Relaxed surfaces of Nb2AlB6 (P6/mmm)

Miller indices refer to the conventional cell with roughly a = 5.3 Å, c = 3.3 Å. A slab's termination, or an adsorbate's site, needn't be the most stable one. Unless it was free, the lattice is the bulk crystal's, which may come from another functional.

A (10-11) slab (8 Al, 48 B and 16 Nb atoms), relaxed in r2SCAN:
72
Lattice="6.2461 0 0 1.7696 9.5814 0 0 0 25.5415" pbc="T T F"
Al 0.054 0.036 7.555
B 2.366 0.203 8.018
B 1.693 1.707 8.017
B 6.408 4.999 8.031
B 5.68 6.478 8.026
Nb 3.962 1.798 8.443
Nb 1.67 6.671 8.438
B 6.357 2.039 8.616
B 5.614 3.603 8.634
B 4.115 6.781 8.615
B 3.395 8.358 8.599
Nb 1.729 3.73 9.201
Nb 5.749 8.53 9.153
B 3.376 5.47 9.548
B 4.127 3.877 9.55
B 5.655 0.698 9.665
B 1.919 8.681 9.66
Al 1.732 0.815 10.136
Al 5.65 5.554 10.065
B 4.133 0.97 10.574
B 3.404 2.549 10.565
B 1.899 5.768 10.564
B 7.4 7.34 10.569
Nb 3.536 7.495 10.946
Nb 5.769 2.694 10.967
B 1.914 2.814 11.43
B 1.144 4.455 11.42
B 5.913 7.608 11.41
B 5.157 9.238 11.423
Nb 3.532 4.566 11.866
Nb 7.551 9.366 11.895
B 1.183 1.512 12.337
B 5.917 4.724 12.315
B 5.176 6.3 12.296
B 3.687 9.514 12.322
Al 3.545 1.662 12.784
Al 1.295 6.435 12.757
B 5.911 1.798 13.245
B 5.17 3.373 13.226
B 3.658 6.586 13.205
B 2.923 8.165 13.219
Nb 5.305 8.313 13.647
Nb 1.308 3.531 13.675
B 5.174 0.49 14.131
B 3.697 3.643 14.121
B 2.927 5.283 14.111
B 7.699 8.442 14.119
Nb 1.305 0.602 14.595
Nb 5.318 5.404 14.575
B 3.687 0.758 14.973
B 2.941 2.33 14.977
B 1.437 5.549 14.977
B 6.953 7.128 14.968
Al 3.108 7.283 15.405
Al 5.437 2.544 15.477
B 5.432 7.4 15.877
B 4.691 8.998 15.882
B 1.464 2.628 15.993
B 6.96 4.221 15.991
Nb 3.111 4.368 16.34
Nb 7.107 9.149 16.388
B 0.725 1.317 16.926
B 5.473 4.494 16.908
B 4.729 6.059 16.925
B 3.215 9.321 16.942
Nb 3.171 1.427 17.103
Nb 7.124 6.299 17.098
B 5.406 1.62 17.515
B 4.679 3.099 17.511
B 3.147 6.39 17.525
B 2.474 7.895 17.524
Al 4.787 8.062 17.987

A (10-11) slab (4 Al, 24 B and 8 Nb atoms), relaxed in r2SCAN with the first 15 atoms held:
36
Lattice="5.2878 0 0 2.6439 5.659 0 0 0 25.0822" pbc="T T F"
B 4.417 4.15 10.54
B 6.158 4.15 10.54
Nb 2.644 0.718 10.977
B 1.741 2.93 11.426
B 3.547 2.93 11.426
Nb 2.644 5.142 11.874
B 0.871 1.71 12.311
B 4.417 1.71 12.311
Al 5.288 3.906 12.771
B 1.773 0.444 13.23
B 3.514 0.444 13.23
Nb 2.644 2.671 13.668
B 3.547 4.883 14.116
B 7.029 4.883 14.116
Nb 5.288 1.436 14.564
Al 5.288 0.045 7.526
B 4.472 2.219 8.017
B 6.103 2.219 8.017
Nb 5.288 4.354 8.394
B 1.781 0.945 8.62
B 3.507 0.945 8.62
Nb 2.644 3.154 9.15
B 3.529 5.399 9.637
B 7.047 5.399 9.637
Al 5.288 1.9 10.129
B 4.415 3.639 14.965
B 6.16 3.639 14.965
Al 2.644 0.317 15.475
B 1.766 2.405 15.971
B 3.522 2.405 15.971
Nb 2.644 4.644 16.328
B 0.869 1.178 16.901
B 4.419 1.178 16.901
Nb 5.288 3.459 17.066
B 4.457 5.538 17.502
B 6.118 5.538 17.502

A (11-21) slab (5 Al, 30 B and 10 Nb atoms), relaxed in r2SCAN:
45
Lattice="6.2461 0 0 -0.4686 6.2285 0 0 0 23.7639" pbc="T T F"
B 3.929 1.989 7.451
B 1.689 4.067 7.451
B 5.75 6.199 7.489
Al 3.971 4.281 7.64
Nb 2.269 0.192 7.841
Nb 0.022 2.277 7.841
B 4.637 0.483 7.893
B 0.134 4.66 7.893
B 2.405 2.593 7.953
B 5.643 3.882 9.444
B 3.448 5.918 9.444
B 1.652 1.78 9.499
Al 0.009 0.01 9.782
Nb 4.02 2.053 9.819
Nb 1.746 4.162 9.819
B 4.164 4.489 10.113
B 2.367 0.33 10.157
B 0.152 2.385 10.157
B 5.659 1.583 11.536
B 3.391 3.656 11.542
B 1.153 5.762 11.536
Al 1.77 1.908 11.882
Nb 5.767 3.994 11.882
Nb 3.55 6.05 11.882
B 0.148 0.16 12.222
B 4.126 2.233 12.228
B 1.917 4.282 12.228
B 3.387 1.43 13.607
B 1.172 3.485 13.607
B 5.153 5.555 13.651
Nb 5.766 1.763 13.945
Nb 1.325 5.882 13.945
Al 3.53 3.806 13.982
B 1.888 2.035 14.265
B 5.869 4.126 14.32
B 3.674 6.162 14.32
B 1.134 1.222 15.81
Nb 3.518 1.539 15.923
B 5.148 3.332 15.87
Nb 1.27 3.623 15.923
B 2.936 5.384 15.87
Al 5.346 5.763 16.124
B 5.856 1.826 16.313
B 3.567 3.845 16.275
B 1.382 5.977 16.313

A (30-32) slab (10 Al, 60 B and 20 Nb atoms), relaxed in r2SCAN:
90
Lattice="5.2878 0 0 0 13.5411 0 0 0 24.9264" pbc="T T F"
B 1.815 9.951 7.44
B 3.473 9.951 7.44
B 1.805 0.941 7.468
B 3.483 0.941 7.468
Al 2.644 3.009 7.567
B 1.815 5.464 7.557
B 3.472 5.464 7.557
Nb 2.644 7.622 7.598
Al 0 11.165 7.644
Nb 2.644 12.194 7.574
B 0.883 4.299 8.394
B 4.405 4.299 8.394
B 0.872 8.891 8.425
B 4.416 8.891 8.425
B 0.858 13.336 8.374
B 4.43 13.336 8.374
Nb 0 2.074 8.545
Nb 0 6.588 8.541
Nb 2.644 0.998 9.703
B 1.77 3.317 9.667
B 3.518 3.317 9.667
Al 2.644 5.537 9.698
B 1.772 7.841 9.693
B 3.515 7.841 9.693
Nb 2.644 10.112 9.71
B 1.729 12.333 9.656
B 3.559 12.333 9.656
Nb 0 4.506 10.736
Nb 0 9.051 10.737
Al 0 13.51 10.659
B 0.872 2.229 10.783
B 4.416 2.229 10.783
B 0.905 6.775 10.771
B 4.383 6.775 10.771
B 0.864 11.305 10.756
B 4.424 11.305 10.756
B 1.744 1.225 11.927
B 3.544 1.225 11.927
Nb 2.644 3.478 11.935
B 1.774 5.754 11.897
B 3.514 5.754 11.897
Al 2.644 8.026 11.908
B 1.773 10.255 11.935
B 3.515 10.255 11.935
Nb 2.644 12.489 11.931
B 0.871 0.189 12.992
B 4.417 0.189 12.992
Al 0 2.418 13.019
B 0.87 4.69 13.029
B 4.417 4.69 13.029
Nb 0 6.966 12.991
B 0.9 9.219 12.999
B 4.387 9.219 12.999
Nb 0 11.496 12.995
B 1.772 8.214 14.143
B 3.516 8.214 14.143
Nb 2.644 1.393 14.189
B 1.739 3.669 14.156
B 3.549 3.669 14.156
Nb 2.644 5.938 14.19
B 1.78 12.68 14.17
B 3.508 12.68 14.17
Al 2.644 10.475 14.268
Nb 0 0.331 15.216
B 0.872 2.602 15.233
B 4.416 2.602 15.233
Al 0 4.907 15.228
Nb 0 9.446 15.223
B 0.874 7.127 15.26
B 4.414 7.127 15.26
B 0.915 11.652 15.27
B 4.373 11.652 15.27
Nb 2.644 3.856 16.385
Nb 2.644 8.37 16.382
B 1.772 1.553 16.502
B 3.516 1.553 16.502
B 1.761 6.145 16.532
B 3.527 6.145 16.532
B 1.786 10.649 16.553
B 3.502 10.649 16.553
Nb 0 2.822 17.328
Al 2.644 12.82 17.282
B 0.828 4.979 17.369
B 4.459 4.979 17.369
Al 0 7.434 17.36
Nb 0 11.791 17.352
B 0.829 0.493 17.486
B 4.458 0.493 17.486
B 0.839 9.503 17.459
B 4.448 9.503 17.459

A (0001) slab (4 Al, 24 B and 8 Nb atoms), relaxed in r2SCAN with the first 18 atoms held:
36
Lattice="5.2878 0 0 -2.6439 4.5793 0 0 0 26.4163" pbc="T T F"
Al 0 0 10.715
Nb 2.644 1.526 10.715
Nb 0 3.053 10.715
B 1.741 0 12.377
B 3.547 0 12.377
B -0.871 1.508 12.377
B 0.871 1.508 12.377
B -1.773 3.072 12.377
B 1.773 3.072 12.377
Al 0 0 14.039
Nb 2.644 1.526 14.039
Nb 0 3.053 14.039
B 1.741 0 15.702
B 3.547 0 15.702
B -0.871 1.508 15.702
B 0.871 1.508 15.702
B -1.773 3.072 15.702
B 1.773 3.072 15.702
Al 0 0 6.908
Nb 2.644 1.526 7.556
Nb 0 3.053 7.556
B 1.742 0 9.075
B 3.546 0 9.075
B -0.871 1.509 9.075
B 0.871 1.509 9.075
B -1.773 3.071 9.075
B 1.773 3.071 9.075
Nb 2.644 1.526 17.312
Nb 0 3.053 17.312
Al 0 0 17.627
B 1.761 0 18.995
B 3.527 0 18.995
B -0.881 1.525 18.995
B 0.881 1.525 18.995
B -1.763 3.054 18.995
B 1.763 3.054 18.995

A (11-22) slab (8 Al, 48 B and 16 Nb atoms), relaxed in r2SCAN:
72
Lattice="6.2461 0 0 0 9.1587 0 0 0 26.4844" pbc="T T F"
B 0.653 0 7.642
B 6.157 1.439 8.016
B 6.157 7.72 8.016
Al 2.29 4.579 8.371
Nb 2.168 1.52 8.466
Nb 2.168 7.638 8.466
B 4.597 1.554 8.67
B 4.597 7.605 8.67
B 4.63 4.579 8.951
B 3.85 0 9.136
B 3.859 3.072 9.096
B 3.859 6.087 9.096
Al 6.096 0 9.744
Nb 6.197 3.083 9.712
Nb 6.197 6.076 9.712
B 2.367 0 10.231
B 2.375 3.061 10.199
B 2.375 6.098 10.199
B 1.614 1.504 10.697
B 1.628 4.579 10.665
B 1.614 7.654 10.697
Nb 3.993 1.548 11.106
Al 3.998 4.579 11.14
Nb 3.993 7.611 11.106
B 0.133 1.515 11.596
B 0.127 4.579 11.639
B 0.133 7.643 11.596
B 5.639 0 12.047
B 5.621 3.076 12.066
B 5.621 6.083 12.066
Al 1.761 0 12.521
Nb 1.767 3.057 12.542
Nb 1.767 6.102 12.542
B 4.121 0 12.996
B 4.153 3.069 13.01
B 4.153 6.09 13.01
B 3.394 1.511 13.474
B 3.426 4.579 13.489
B 3.394 7.648 13.474
Nb 5.78 1.522 13.942
Nb 5.78 7.636 13.942
Al 5.786 4.579 13.963
B 1.927 1.504 14.419
B 1.908 4.579 14.438
B 1.927 7.655 14.419
B 1.174 0 14.846
B 1.168 3.064 14.888
B 1.168 6.095 14.888
Al 3.549 0 15.344
Nb 3.554 3.032 15.378
Nb 3.554 6.127 15.378
B 5.919 0 15.819
B 5.933 3.075 15.788
B 5.933 6.084 15.788
B 5.172 1.518 16.285
B 5.18 4.579 16.253
B 5.172 7.64 16.285
Al 1.451 4.579 16.741
Nb 1.35 1.496 16.772
Nb 1.35 7.662 16.772
B 3.697 4.579 17.349
B 3.688 1.507 17.388
B 3.688 7.651 17.388
B 2.917 0 17.533
B 2.95 3.026 17.815
B 2.95 6.133 17.815
Nb 5.379 3.059 18.018
Nb 5.379 6.1 18.018
Al 5.257 0 18.114
B 1.39 3.14 18.469
B 1.39 6.018 18.469
B 0.648 4.579 18.842

A (10-12) slab (7 Al, 42 B and 14 Nb atoms), relaxed in r2SCAN:
63
Lattice="5.2878 0 0 0 9.7435 0 0 0 25.1971" pbc="T T F"
Nb 2.644 1.432 7.613
B 1.827 6.274 7.642
B 3.461 6.274 7.642
Al 0 9.726 7.836
B 0.876 4.89 7.913
B 4.412 4.89 7.913
B 1.744 3.439 8.349
B 3.543 3.439 8.349
Nb 2.644 8.254 8.526
B 0.866 2.01 8.885
B 4.421 2.01 8.885
Nb 0 6.846 8.955
Al 2.644 5.264 9.427
B 1.731 0.574 9.489
B 3.557 0.574 9.489
Nb 0 3.995 9.996
B 0.878 8.876 9.994
B 4.41 8.876 9.994
Nb 2.644 2.556 10.49
B 1.776 7.423 10.559
B 3.511 7.423 10.559
Al 0 1.152 10.985
B 0.904 6.005 11.032
B 4.384 6.005 11.032
B 1.771 4.575 11.546
B 3.517 4.575 11.546
Nb 2.644 9.429 11.559
B 0.871 3.107 12.082
B 4.417 3.107 12.082
Nb 0 8.028 12.082
B 1.748 1.702 12.599
B 3.54 1.702 12.599
Al 2.644 6.573 12.599
B 0.871 0.297 13.115
B 4.417 0.297 13.115
Nb 0 5.119 13.116
Nb 2.644 3.718 13.638
B 1.771 8.571 13.651
B 3.517 8.571 13.651
Al 0 2.251 14.212
B 0.904 7.142 14.165
B 4.384 7.142 14.165
B 1.776 5.724 14.638
B 3.511 5.724 14.638
Nb 2.644 0.847 14.707
B 0.878 4.271 15.203
B 4.41 4.271 15.203
Nb 0 9.152 15.201
B 1.731 2.83 15.708
B 3.557 2.83 15.708
Al 2.644 7.883 15.77
Nb 0 6.3 16.242
B 0.866 1.393 16.312
B 4.421 1.393 16.312
Nb 2.644 4.893 16.671
B 1.744 9.708 16.848
B 3.543 9.708 16.848
B 0.876 8.257 17.284
B 4.412 8.257 17.284
Al 0 3.421 17.361
Nb 2.644 1.971 17.584
B 1.827 6.872 17.555
B 3.461 6.872 17.555
